Relaxed structures: P6/mmm YbSi2(10-11) on Amm2 BaTiO3(010)

2 cells of YbSi2(10-11) on 2 of BaTiO3(010), with [1-210] along [100]; the film is strained by +4.6% and −0.6% in the plane and −0.3% along its normal. The learned potential PET-MAD placed the film on the substrate, for up to three pairs of terminations. DFT then relaxed up to 6 Å on each side of the interface, with the rest of the substrate held and the rest of the film rigid, and the same atoms of each slab alone.

The interface (14 Ba, 42 O, 20 Si, 14 Ti and 10 Yb atoms), relaxed in r2SCAN+rVV10:
100
Lattice="3.9716 0 0 0 11.3665 0 0 0 46.08" pbc="T T F"
O 1.984 1.417 6.529
O 1.984 7.101 6.529
Ba 0.003 0.006 7.589
Ba 0.003 5.689 7.589
O 3.967 3.015 7.686
O 3.967 8.698 7.686
Ti 1.995 2.628 7.772
Ti 1.995 8.311 7.772
O 1.982 4.432 9.073
O 1.982 10.115 9.073
O 1.986 1.513 9.192
O 1.986 7.196 9.192
O 3.968 0.065 10.522
Ti 1.992 5.599 10.518
O 3.968 5.748 10.522
Ti 1.992 11.283 10.518
Ba 0.003 2.854 10.572
Ba 0.003 8.537 10.572
O 1.986 4.354 11.936
O 1.986 10.038 11.936
O 1.986 1.513 11.982
O 1.986 7.196 11.982
Ba 0 0.007 13.376
Ti 1.986 2.783 13.376
O 0 2.919 13.376
Ba 0 5.691 13.376
Ti 1.986 8.466 13.376
O 0 8.603 13.376
O 1.986 1.513 14.77
O 1.986 4.354 14.816
O 1.986 7.196 14.77
O 1.986 10.038 14.816
O 0 0.078 16.21
Ba 0 2.849 16.21
Ti 1.986 5.625 16.21
O 0 5.761 16.21
Ba 0 8.532 16.21
Ti 1.986 11.308 16.21
O 1.986 4.354 17.604
O 1.986 10.038 17.604
O 1.986 1.513 17.65
O 1.986 7.196 17.65
Ba 0 0.007 19.044
Ti 1.986 2.783 19.044
O 0 2.919 19.044
Ba 0 5.691 19.044
Ti 1.986 8.466 19.044
O 0 8.603 19.044
O 1.985 7.184 20.441
O 1.985 1.503 20.481
O 1.985 10.048 20.524
O 1.985 4.326 20.563
Ti 1.993 0.003 21.83
Ba 0.002 8.544 21.797
O 3.967 0.122 21.905
Ba 0.002 2.902 21.905
Ti 1.997 5.624 21.935
O 3.966 5.737 21.94
O 1.984 7.207 23.225
O 1.986 1.594 23.398
O 1.983 10.176 23.358
O 1.985 4.425 23.461
Ti 1.992 8.492 24.488
O 3.967 8.72 24.498
Ba 0.001 0.036 24.656
Ti 1.988 2.813 24.768
O 3.971 3.002 24.992
Ba 0.003 5.838 24.955
O 1.984 7.487 25.968
O 1.986 1.625 26.19
Yb 0.001 2.143 27.407
Si 1.988 4.465 27.672
Si 0.004 10.069 27.75
Yb 1.989 7.771 28.098
Si 0.002 5.565 28.352
Si 1.989 10.968 28.602
Si 1.989 0.914 30.504
Si 0.003 6.595 30.466
Yb 1.989 4.357 30.683
Yb 0.003 9.964 30.822
Si 0.003 2.167 30.873
Si 1.989 7.72 31.043
Si 0.003 3.217 33.028
Si 1.988 8.9 33.028
Yb 1.988 0.886 33.376
Yb 0.002 6.569 33.376
Si 1.99 4.251 33.725
Si 0.004 9.934 33.725
Si 1.988 5.243 35.851
Si 0.003 10.926 35.851
Yb 0.002 2.964 36.096
Yb 1.987 8.648 36.096
Si 1.988 0.731 36.378
Si 0.003 6.414 36.378
Si 1.982 1.715 38.555
Si 3.968 7.398 38.555
Yb 1.983 5.055 38.831
Yb 3.969 10.739 38.831
Si 3.968 2.785 39.22
Si 1.982 8.468 39.22

The strained slab of P6/mmm YbSi2(10-11) alone (20 Si and 10 Yb atoms), relaxed in r2SCAN+rVV10:
30
Lattice="3.9716 0 0 0 11.3665 0 0 0 25.6" pbc="T T F"
Si 1.997 4.006 7.122
Si 0.011 9.689 7.122
Yb 0.011 1.807 7.563
Si 0.011 5.201 7.641
Yb 1.997 7.49 7.563
Si 1.997 10.884 7.641
Si 1.998 0.504 9.858
Si 0.012 6.187 9.858
Yb 1.998 3.97 10.179
Yb 0.012 9.654 10.179
Si 0.012 1.681 10.428
Si 1.998 7.364 10.428
Si 0.012 2.832 12.452
Si 1.998 8.516 12.452
Yb 1.998 0.501 12.8
Yb 0.012 6.184 12.8
Si 1.999 3.867 13.149
Si 0.014 9.55 13.149
Si 1.998 4.858 15.275
Si 0.012 10.541 15.275
Yb 0.011 2.58 15.52
Yb 1.997 8.263 15.52
Si 1.998 0.346 15.803
Si 0.012 6.03 15.803
Si 1.992 1.331 17.979
Si 0.006 7.014 17.979
Yb 1.993 4.671 18.255
Yb 0.007 10.354 18.255
Si 0.006 2.4 18.644
Si 1.992 8.084 18.644
